Relaxed structures: Fm-3m K2SnCl6(100) on Fm-3m BaTe(100)

1 cell of K2SnCl6(100) on 2 of BaTe(100), with [01-1] along [001]; the film is strained by +0.5% and +0.5% in the plane and −0.3% along its normal. The learned potential PET-MAD placed the film on the substrate, for up to three pairs of terminations. DFT then relaxed up to 6 Å on each side of the interface, with the rest of the substrate held and the rest of the film rigid, and the same atoms of each slab alone.

The interface (12 Ba, 24 Cl, 8 K, 4 Sn and 12 Te atoms), relaxed in r2SCAN+rVV10:
60
Lattice="4.9642 4.9642 0 -4.9642 4.9642 0 0 0 53.76" pbc="T T F"
Te 0.005 0.005 6.689
Te 0.005 4.969 6.689
Ba -2.476 2.485 6.768
Ba -2.476 7.449 6.768
Ba 0.006 0.006 10.169
Te -2.478 2.489 10.19
Te 2.486 2.489 10.19
Ba 0.006 4.97 10.169
Te 0 0 13.691
Ba -2.482 2.482 13.691
Ba 2.482 2.482 13.691
Te 0 4.964 13.691
Ba 0 0 17.202
Te -2.482 2.482 17.202
Te 2.482 2.482 17.202
Ba 0 4.964 17.202
Ba 2.463 2.475 20.719
Te -0.014 4.962 20.717
Te 4.944 4.958 20.7
Ba 2.467 7.445 20.725
Ba -0.023 4.963 24.148
Ba 4.917 4.95 24.174
Te 2.454 7.448 24.211
Te 2.439 2.463 24.27
Cl 4.879 4.907 27.301
K 2.182 2.339 27.782
Cl 2.043 5.084 29.372
Cl -0.478 2.581 29.586
Sn 4.438 5.123 29.729
Cl -0.516 7.648 29.928
Cl -3.066 5.135 30.088
Cl 4.14 5.252 32.147
K 1.91 7.617 32.222
K 1.914 2.663 32.272
Cl -0.448 5.07 32.268
Cl -0.532 2.662 34.703
Cl -2.954 5.118 34.701
Sn -0.514 5.102 34.702
Cl 1.926 5.085 34.703
Cl -0.496 7.542 34.703
Cl -0.514 5.103 37.136
K 1.967 2.619 37.166
Cl 4.452 5.101 37.196
K 1.967 7.584 37.166
Cl -0.496 2.577 39.63
Cl -3.038 5.085 39.631
Cl 2.01 5.118 39.628
Sn 4.45 5.102 39.629
Cl -0.532 7.626 39.631
K 1.963 7.582 42.028
K 1.963 2.622 42.125
Cl 4.445 5.102 42.069
Cl -0.506 5.106 42.162
Cl -0.529 2.662 44.56
Cl -2.955 5.098 44.555
Sn -0.515 5.101 44.606
Cl 1.923 5.103 44.575
Cl -0.501 7.541 44.569
K 1.969 7.593 46.469
Cl -0.528 5.093 47.061

The strained slab of Fm-3m K2SnCl6(100) alone (24 Cl, 8 K and 4 Sn atoms), relaxed in r2SCAN+rVV10:
36
Lattice="4.9642 4.9642 0 -4.9642 4.9642 0 0 0 33.6" pbc="T T F"
Cl 4.403 5.1 6.907
K 1.929 2.627 7.509
Cl -0.542 2.584 9.406
Cl -3.078 5.111 9.405
Cl 1.966 5.101 9.411
Sn 4.408 5.106 9.358
Cl -0.57 7.627 9.415
Cl 4.411 5.11 11.805
K 1.924 7.59 11.828
K 1.924 2.623 11.928
Cl -0.555 5.105 11.902
Cl -0.572 2.667 14.338
Cl -2.994 5.123 14.335
Sn -0.554 5.107 14.337
Cl 1.886 5.089 14.338
Cl -0.536 7.546 14.337
K 1.926 2.623 16.8
Cl -0.555 5.107 16.771
Cl 4.412 5.106 16.83
K 1.926 7.589 16.8
Cl -0.536 2.582 19.264
Cl -3.079 5.089 19.265
Cl 1.97 5.123 19.263
Sn 4.41 5.107 19.264
Cl -0.572 7.631 19.265
Cl 4.405 5.106 21.703
K 1.923 7.586 21.662
K 1.923 2.626 21.76
Cl -0.546 5.111 21.797
Cl -0.569 2.666 24.195
Cl -2.996 5.103 24.19
Sn -0.556 5.106 24.241
Cl 1.882 5.107 24.209
Cl -0.542 7.545 24.203
K 1.929 7.598 26.103
Cl -0.568 5.098 26.695
